Relaxed point defects in AgGaSe2 (I-42d)

Each is one defect in a periodic cell, named by the atoms that it adds and removes. Nearby atoms may have rearranged, and its site needn't be the most stable one. Unless it was free, the lattice is the bulk crystal's, which may come from another functional.

Ga in place of one Se atom (Ag12Ga13Se23, charge +1), relaxed in r2SCAN:
48
Lattice="-9.0262 3.0087 -5.4952 -3.0087 9.0262 5.4952 3.0087 9.0262 -5.4952" pbc="T T T"
Ag -5.875 9.198 -8.371
Ga -3.211 11.877 -8.117
Ag -6.134 15.113 -8.136
Se -7.515 7.531 -7.086
Se -7.41 13.24 -6.928
Se -4.477 10.512 -6.613
Ga -6.245 6.155 -5.599
Ag -8.935 14.944 -5.569
Ag -8.984 9.053 -5.541
Ga -0.025 12.072 -5.46
Ga -5.972 17.998 -5.462
Ag -2.835 8.824 -5.354
Ga -5.992 11.947 -5.407
Ga -7.387 4.466 -4.156
Se 1.289 7.517 -4.165
Se -7.337 16.513 -4.151
Se -4.793 7.488 -4.146
Se -1.303 10.558 -4.078
Se -4.715 13.547 -4.121
Se -7.401 10.547 -4.048
Ag -3.051 6.043 -2.775
Ga -6.013 9.034 -2.765
Ga -0.012 9.002 -2.769
Ag -3.047 12.059 -2.723
Ag -9.015 12.162 -2.689
Ga -6.042 15.032 -2.731
Se -4.512 4.232 -1.46
Se -7.476 7.653 -1.383
Se -1.525 7.717 -1.396
Se -4.547 10.352 -1.357
Se -1.44 13.699 -1.378
Se -4.442 16.341 -1.447
Se -1.415 1.798 -1.324
Se -10.459 10.367 -1.336
Se -7.564 13.82 -1.287
Ga -3 14.99 -0.056
Ag -5.918 5.92 -0.02
Ga -3.011 9.045 -0.015
Ag -6.108 12.001 -0.005
Se -1.669 4.571 1.344
Se -1.682 10.555 1.34
Se -4.371 13.543 1.31
Se -4.316 7.534 1.373
Se -7.751 10.509 1.441
Ga -2.978 12.12 2.664
Ga -2.994 6.061 2.772
Ag -5.917 9.121 2.794
Ag -3.104 8.975 5.36

Ga in place of one Se atom (Ag12Ga13Se23, charge +3), relaxed in r2SCAN:
48
Lattice="-9.0262 3.0087 -5.4952 -3.0087 9.0262 5.4952 3.0087 9.0262 -5.4952" pbc="T T T"
Ag -6.105 8.564 -8.082
Ag -6.381 15.281 -7.921
Ga -2.63 11.437 -7.771
Se -4.69 10.65 -7.009
Se -7.525 13.259 -6.83
Se -7.758 7.2 -6.576
Ga -5.551 6.626 -6.015
Ag -2.986 9.181 -5.6
Ag -8.941 15.14 -5.573
Ga -5.993 18.042 -5.473
Ga -5.939 12.053 -5.431
Ga -8.531 4.604 -4.223
Se -4.534 13.513 -4.162
Se -4.58 7.577 -4.091
Se -1.213 10.492 -4.145
Se -7.296 10.604 -4.074
Se -7.244 16.513 -4.094
Se 1.379 7.337 -3.97
Ag -3.03 5.881 -2.756
Ga 0.005 8.934 -2.756
Ga -6.001 9.066 -2.769
Ag -9.07 12.081 -2.768
Ga -5.844 14.994 -2.802
Ag -3.028 18.042 -2.755
Ag -2.948 11.915 -2.744
Se -1.602 7.709 -1.46
Se -7.487 13.784 -1.47
Se -1.49 1.715 -1.381
Se -7.499 7.708 -1.399
Se -10.477 10.367 -1.358
Se -4.545 10.37 -1.351
Se -1.485 13.72 -1.437
Se -4.539 4.262 -1.313
Se -4.477 16.354 -1.334
Ag -0.356 17.73 -0.236
Ag -5.948 6.131 0.025
Ag -0.013 6.315 0.021
Ga -2.999 9.073 -0.03
Ag -5.944 12.175 -0.044
Ga -2.96 15.003 -0.016
Ga -2.956 3.045 0.056
Se -1.641 4.625 1.314
Se -7.633 10.578 1.29
Se -1.612 10.568 1.285
Se -4.275 7.582 1.386
Se -4.271 13.535 1.393
Ga -2.956 11.974 2.663
Ga -3.002 6.063 2.756

Ga in place of one Se atom (Ag12Ga13Se23, charge -1), relaxed in r2SCAN:
48
Lattice="-9.0262 3.0087 -5.4952 -3.0087 9.0262 5.4952 3.0087 9.0262 -5.4952" pbc="T T T"
Ag -5.872 9.122 -8.284
Ag -6.245 14.921 -8.27
Se -7.455 7.427 -7.007
Se -4.401 10.629 -6.764
Se -7.53 13.228 -6.766
Ag -8.927 9.016 -5.543
Ga -5.937 11.92 -5.467
Ag -9.013 15.027 -5.484
Ga -6.133 5.991 -5.438
Ag -2.84 8.996 -5.397
Ag 2.826 9.108 -5.414
Se -4.664 7.546 -4.168
Se -4.653 13.533 -4.175
Se -7.291 16.532 -4.175
Ga -7.561 4.504 -4.145
Se 1.27 7.463 -4.112
Se -7.324 10.527 -4.055
Se -1.223 10.57 -4.058
Ga -6.111 3.085 -2.813
Ga -5.975 8.97 -2.779
Ga -5.995 15.007 -2.797
Ag -3.072 6.013 -2.714
Ga 0.004 8.981 -2.724
Ag -3.034 12.026 -2.734
Ag -9.01 12.075 -2.664
Se -7.558 7.604 -1.507
Se -1.514 1.758 -1.447
Se -4.475 4.258 -1.354
Se -1.517 7.692 -1.358
Se -4.531 10.319 -1.358
Se -1.487 13.733 -1.378
Se -7.502 13.81 -1.384
Se -4.484 16.336 -1.414
Se -10.568 10.413 -1.276
Ag -5.945 6.027 -0.065
Ga -8.982 8.987 -0.056
Ga -2.946 3.059 0.023
Ga -2.997 9.042 0.003
Ag -6.091 12.03 -0.046
Ga -3.044 15.004 -0.018
Se -7.732 10.49 1.328
Se -4.378 13.527 1.334
Se -1.665 4.619 1.39
Se -4.327 7.551 1.376
Se -1.691 10.539 1.386
Ag -6.051 9.057 2.729
Ga -2.986 12.117 2.721
Ga -3.009 6.089 2.784

Ga in place of one Se atom (Ag12Ga13Se23, charge -3), loosely relaxed in r2SCAN:
48
Lattice="-9.0262 3.0087 -5.4952 -3.0087 9.0262 5.4952 3.0087 9.0262 -5.4952" pbc="T T T"
Ag -5.802 8.986 -8.296
Se -7.36 13.332 -6.964
Se -7.586 7.552 -6.947
Se -4.443 10.649 -6.801
Ag -2.885 8.961 -5.466
Ga -5.975 11.955 -5.496
Ag -8.946 14.916 -5.54
Ag -9.074 9.088 -5.369
Ag 2.648 9.352 -5.199
Ga -6.586 6.226 -5.059
Ga -6.966 3.877 -5.041
Se -4.563 13.504 -4.25
Se -7.236 16.46 -4.218
Se 1.309 7.428 -4.087
Se -4.746 7.655 -4.112
Se -1.235 10.524 -4.118
Se -7.385 10.675 -3.978
Ag -8.546 5.418 -3.406
Ga -6.159 3.122 -2.898
Ag -3.049 6.052 -2.788
Ga -5.911 14.931 -2.799
Ga 0.07 9.015 -2.742
Ga -6 9.1 -2.698
Ag -3.034 11.955 -2.745
Ga 0.1 14.934 -2.74
Ag -9.024 12.175 -2.226
Se -7.604 7.681 -1.57
Se -1.587 1.766 -1.538
Se -4.493 4.295 -1.402
Se -1.501 7.772 -1.373
Se -1.5 13.663 -1.376
Se -4.408 16.343 -1.416
Se -10.642 10.305 -1.268
Se -7.499 14.078 -1.289
Se -4.563 10.412 -1.228
Ag -6.013 6.114 -0.209
Ag -6.427 12.05 -0.077
Ga -2.972 3.075 -0.025
Ga -8.967 8.993 -0.047
Ga -2.966 9.093 0.047
Ga -3.022 14.987 -0.009
Se -4.188 7.397 1.275
Se -4.411 13.494 1.279
Se -1.585 4.37 1.483
Se -7.667 10.307 1.466
Se -1.644 10.546 1.47
Ag -5.843 8.84 2.662
Ga -3.009 12.155 2.738

Ga in place of one Se atom (Ag12Ga13Se23, charge +2, atomic moments summing to 0.7 μB), relaxed in r2SCAN:
48
Lattice="-9.0262 3.0087 -5.4952 -3.0087 9.0262 5.4952 3.0087 9.0262 -5.4952" pbc="T T T"
Ag -5.935 9.116 -8.334
Ga -3.09 11.854 -8.08
Ag -6.128 15.105 -8.138
Se -7.549 7.484 -7.019
Se -7.421 13.255 -6.933
Se -4.515 10.551 -6.677
Ga -6.136 6.155 -5.626
Ag -8.94 14.952 -5.578
Ag -2.939 14.975 -5.486
Ga -5.997 18 -5.459
Ag -2.897 8.871 -5.409
Ga -6.007 11.975 -5.398
Ga -0.002 12.06 -5.45
Ga -7.426 4.469 -4.138
Se -4.778 7.506 -4.138
Se 1.311 7.506 -4.141
Se -7.403 10.544 -4.067
Se -1.306 10.548 -4.104
Se -4.704 13.544 -4.111
Se -7.345 16.508 -4.14
Ag -3.056 6.03 -2.797
Ga -6.03 9.05 -2.751
Ga -0.016 9 -2.771
Ag -9.027 12.145 -2.708
Ag -3.025 12.053 -2.726
Ga -6.023 15.042 -2.736
Se -4.513 4.269 -1.421
Se -7.49 7.657 -1.377
Se -1.536 7.715 -1.414
Se -4.541 10.358 -1.369
Se -1.443 13.703 -1.379
Se -4.452 16.356 -1.427
Se -1.423 1.786 -1.34
Se -10.465 10.379 -1.328
Se -7.547 13.785 -1.311
Ga -2.99 14.997 -0.053
Ag -0.107 18.008 -0.129
Ag 0.003 6.067 -0.049
Ga -3.014 9.046 -0.023
Ag -6.074 12.006 0.004
Se -1.674 10.548 1.327
Se -4.357 13.553 1.32
Se -1.66 4.567 1.354
Se -4.312 7.533 1.368
Se -7.729 10.511 1.424
Ga -2.977 12.094 2.646
Ga -2.996 6.065 2.781
Ag -5.917 9.098 2.785

Ga in place of one Se atom (Ag12Ga13Se23, charge -2, atomic moments summing to 0.5 μB), relaxed in r2SCAN:
48
Lattice="-9.0262 3.0087 -5.4952 -3.0087 9.0262 5.4952 3.0087 9.0262 -5.4952" pbc="T T T"
Ag -5.873 9.119 -8.28
Ag -6.191 14.915 -8.275
Se -7.471 7.426 -7.022
Se -4.411 10.643 -6.77
Se -7.56 13.248 -6.744
Ag -8.934 9.003 -5.525
Ga -5.954 11.93 -5.479
Ag -9.022 15.065 -5.466
Ga -6.185 5.941 -5.445
Ag -2.863 8.997 -5.381
Ag 2.885 9.082 -5.409
Se -4.686 7.535 -4.186
Se -4.639 13.527 -4.188
Se -7.272 16.548 -4.175
Ga -7.598 4.526 -4.129
Se 1.271 7.478 -4.11
Se -7.322 10.525 -4.054
Se -1.219 10.562 -4.066
Ga -6.152 3.109 -2.864
Ga -5.979 8.955 -2.774
Ga -5.975 15.01 -2.808
Ag -3.099 6.008 -2.722
Ga 0.005 8.988 -2.712
Ag -3.014 12.028 -2.736
Ag -9.007 12.074 -2.653
Se -7.558 7.642 -1.473
Se -1.495 1.734 -1.434
Se -4.487 4.238 -1.364
Se -1.525 7.681 -1.36
Se -4.524 10.322 -1.368
Se -7.487 13.826 -1.405
Se -1.491 13.753 -1.376
Se -4.48 16.346 -1.408
Se -10.56 10.404 -1.286
Ag -5.944 6.028 -0.099
Ag -6.123 12.015 -0.056
Ga -2.936 3.061 0.006
Ga -8.95 9.029 -0.041
Ga -3.001 9.04 0.001
Ga -3.047 15.012 0
Se -4.394 13.517 1.329
Se -1.662 4.592 1.403
Se -4.322 7.538 1.362
Se -7.707 10.486 1.382
Se -1.699 10.539 1.385
Ag -6.011 9.042 2.745
Ga -3.005 12.107 2.726
Ga -2.977 6.081 2.768

Ga in place of one Ag atom (Ag11Ga13Se24, charge +2), relaxed in r2SCAN:
48
Lattice="-9.0262 3.0087 -5.4952 -3.0087 9.0262 5.4952 3.0087 9.0262 -5.4952" pbc="T T T"
Ag -6.041 9.037 -8.234
Ga -3.036 11.923 -8.196
Se -7.546 7.346 -6.877
Se -7.487 13.375 -6.863
Se -4.536 10.668 -6.808
Ga -6.034 6.012 -5.582
Ag -9.03 9.058 -5.486
Ga -6.029 12.035 -5.467
Ag -8.992 15.048 -5.48
Ag -3.066 8.939 -5.418
Ga -0.034 12.034 -5.429
Ga -6.016 18.061 -5.416
Se -7.439 4.401 -4.189
Se 1.429 7.631 -4.203
Se -4.8 7.44 -4.078
Se -7.361 10.541 -4.11
Se -1.344 10.509 -4.126
Se -4.699 13.558 -4.14
Se -7.35 16.566 -4.092
Ag -9.033 6.031 -2.773
Ag -3.047 12.037 -2.754
Ga -6.008 15.042 -2.757
Ga -0.097 15.066 -2.811
Ag -3.026 6.015 -2.747
Ga -6.056 9.037 -2.746
Ga 0.018 9.108 -2.725
Ag -9.02 12.048 -2.72
Ag -3.008 18.039 -2.734
Se -4.504 4.272 -1.41
Se -1.469 7.703 -1.44
Se -7.603 7.752 -1.389
Se -4.524 10.334 -1.388
Se -7.501 13.715 -1.366
Se -1.483 13.702 -1.399
Se -4.517 16.365 -1.355
Se -1.397 1.603 -1.31
Se -10.644 10.444 -1.314
Ag -6.034 6.019 -0.052
Ga -2.988 9.02 -0.072
Ga -2.98 15.027 -0.081
Ag -5.936 12.073 0.027
Se -4.353 7.548 1.302
Se -1.653 10.494 1.325
Se -1.702 4.549 1.374
Se -7.677 10.554 1.373
Se -4.252 13.579 1.409
Ga -2.908 12.014 2.68
Ga -3.004 9.03 5.487

One interstitial Ag atom (Ag25Ga24Se48, charge +1), relaxed in r2SCAN:
97
Lattice="-9.0262 -9.0262 -5.4952 -9.0262 9.0262 5.4952 -6.0175 6.0175 -10.9905" pbc="T T T"
Se -13.333 -1.499 -15.104
Ag -15.042 0 -13.737
Se -13.543 1.696 -12.377
Se -19.516 1.704 -12.332
Se -13.38 -4.24 -12.195
Ag -18.022 -0.024 -10.976
Ag -12.078 -0.017 -11.001
Ga -21.033 3.032 -11.008
Ga -15.054 2.996 -11.001
Ga -9.137 3.037 -11.044
Ag -24.034 5.991 -10.955
Ag -18.044 6.017 -10.978
Ag -12.054 6.034 -10.954
Ga -15.046 -2.989 -10.944
Se -10.331 -4.514 -9.58
Se -13.74 -1.488 -9.579
Se -16.356 1.504 -9.608
Se -10.405 1.507 -9.614
Se -19.744 4.519 -9.601
Se -13.75 4.495 -9.633
Se -7.766 4.525 -9.649
Se -16.36 7.533 -9.607
Se -10.329 7.52 -9.608
Ga -15.062 5.994 -8.27
Ag -11.975 9.146 -8.302
Ag -12.065 -3.026 -8.232
Ga -15.051 0.015 -8.218
Ga -9.139 -0.022 -8.187
Ag -18.049 3.011 -8.242
Ag -12.07 3.036 -8.218
Ag -5.791 3.42 -8.245
Ga -9.03 6.035 -8.215
Ga -21.021 6.062 -8.239
Ag -18.044 9.037 -8.24
Se -13.379 7.237 -7.033
Se -16.539 -1.324 -6.854
Se -7.518 1.318 -6.916
Se -16.538 4.702 -6.855
Se -10.487 4.669 -6.862
Se -7.494 7.322 -6.871
Se -19.529 7.361 -6.858
Se -10.498 -7.343 -6.843
Se -10.573 -1.347 -6.82
Se -13.543 1.321 -6.849
Se -16.551 10.717 -6.816
Ga -12.01 -6.033 -5.486
Ag -15.029 -3.021 -5.49
Ag -9.02 -3.045 -5.489
Ga -12.062 0.007 -5.465
Ga -6.004 -0.013 -5.51
Ag -15.051 3.003 -5.475
Ag -8.998 2.995 -5.478
Ga -18.074 5.987 -5.508
Ga -11.989 5.968 -5.492
Ag -14.775 8.564 -5.419
Se -7.349 -1.495 -4.152
Se -10.721 -4.518 -4.111
Se -13.36 -1.51 -4.102
Se -16.741 1.498 -4.111
Se -10.717 1.505 -4.124
Se -4.724 1.488 -4.113
Se -13.34 4.507 -4.128
Se -7.321 4.503 -4.109
Se -16.804 7.501 -4.078
Se -10.71 7.508 -4.13
Ag -16.113 10.522 -4.129
Se -13.297 10.526 -4.111
Ga -6.047 -3.01 -2.776
Ag -15.027 6.019 -2.775
Ga -12.02 -2.997 -2.745
Ag -15.035 0.018 -2.742
Ag -9.025 0.004 -2.744
Ag -2.989 0.027 -2.737
Ga -18.033 2.999 -2.724
Ga -12.021 3.012 -2.743
Ga -6.017 3.002 -2.727
Ag -9.012 6.015 -2.741
Ga -11.998 8.993 -2.72
Se -10.526 -1.687 -1.372
Se -4.567 -1.651 -1.413
Se -13.52 1.696 -1.369
Se -7.528 1.694 -1.363
Se -16.522 4.322 -1.379
Se -10.528 4.331 -1.375
Se -4.506 4.296 -1.355
Se -13.53 7.699 -1.379
Se -10.501 10.317 -1.375
Ga -15.024 3.009 -0.005
Ga -9.034 3.009 -0.005
Ag -12.032 6.01 0.009
Ga -9.012 9.003 0.019
Ag -11.958 11.937 0.099
Se -13.726 4.514 1.384
Se -7.738 4.526 1.372
Se -10.346 7.513 1.395
Ga -9.021 6.026 2.765
Se -7.509 7.334 4.122

One Ag vacancy (Ag23Ga24Se48, charge -1), relaxed in r2SCAN:
95
Lattice="-9.0262 -9.0262 -5.4952 -9.0262 9.0262 5.4952 -6.0175 6.0175 -10.9905" pbc="T T T"
Se -13.401 -1.643 -15.284
Ag -14.959 -0.098 -13.846
Se -13.538 -4.326 -12.385
Se -19.562 1.705 -12.356
Se -13.551 1.675 -12.406
Ag -12.033 0.009 -10.997
Ga -15.036 2.991 -11.016
Ga -8.988 3.034 -10.962
Se -7.654 4.641 -9.791
Se -10.343 -4.531 -9.607
Se -13.737 -1.506 -9.626
Se -16.354 1.5 -9.626
Se -10.328 1.509 -9.615
Se -19.748 4.498 -9.61
Se -13.729 4.502 -9.633
Se -16.352 7.514 -9.625
Se -10.342 7.534 -9.614
Ag -6.098 3.104 -8.345
Ga -21.096 6.047 -8.301
Ga -15.043 6.004 -8.251
Ga -8.991 5.982 -8.313
Ag -12.032 -3.004 -8.246
Ga -15.05 -0.007 -8.245
Ga -9.021 0.007 -8.237
Ag -18.057 2.999 -8.244
Ag -12.036 3.002 -8.237
Ag -18.058 9.022 -8.242
Ag -12.036 9.025 -8.237
Se -16.556 -1.308 -6.859
Se -10.527 -1.308 -6.854
Se -13.551 1.308 -6.863
Se -7.492 1.33 -6.896
Se -16.549 4.701 -6.866
Se -10.51 4.706 -6.891
Se -19.574 7.321 -6.884
Se -13.55 7.325 -6.868
Se -7.524 7.329 -6.899
Se -16.557 10.715 -6.875
Se -10.401 -7.387 -6.706
Ag -15.039 -3.002 -5.485
Ag -9.028 -3.03 -5.477
Ga -12.049 -0.007 -5.483
Ga -6.007 0.014 -5.493
Ag -15.059 3.002 -5.467
Ag -9.019 3.003 -5.507
Ag -3.024 3.013 -5.5
Ga -18.075 6.008 -5.498
Ga -12.021 6.014 -5.516
Ga -6.017 6.018 -5.531
Ag -15.039 9.042 -5.477
Ag -9.022 9.011 -5.511
Ga -12.065 12.066 -5.526
Se -10.729 -4.535 -4.108
Se -13.366 -1.487 -4.088
Se -7.321 -1.503 -4.127
Se -16.748 1.506 -4.092
Se -10.723 1.507 -4.127
Se -4.687 1.491 -4.093
Se -13.333 4.517 -4.129
Se -7.321 4.516 -4.131
Se -16.754 7.517 -4.126
Se -10.729 7.521 -4.123
Se -13.345 10.547 -4.103
Ga -12.038 -3.022 -2.756
Ga -6.005 3.018 -2.75
Ga -6.001 -3.012 -2.749
Ag -9.023 0 -2.748
Ga -18.092 2.981 -2.688
Ga -12.039 3.002 -2.742
Ag -15.038 6.022 -2.748
Ag -9.028 6.017 -2.748
Ga -12.039 9.038 -2.748
Ag -15.14 -0.079 -2.648
Ag -2.925 0.075 -2.643
Se -10.534 -1.702 -1.378
Se -4.495 -1.704 -1.388
Se -13.553 1.693 -1.395
Se -7.52 1.711 -1.373
Se -16.536 4.325 -1.384
Se -10.533 4.322 -1.371
Se -4.505 4.322 -1.37
Se -13.531 7.717 -1.367
Se -10.526 10.329 -1.359
Ag -12.054 0.001 -0.005
Ag -6 -0.003 -0.011
Ga -15.079 2.971 0.02
Ga -9.02 3.023 0.011
Ga -2.978 2.975 -0.036
Ag -12.029 6.023 0.025
Ga -9.033 9.024 0.04
Se -13.746 4.496 1.364
Se -7.716 4.529 1.392
Se -10.342 7.515 1.404
Ga -8.989 6.048 2.813
Se -7.652 7.385 4.289
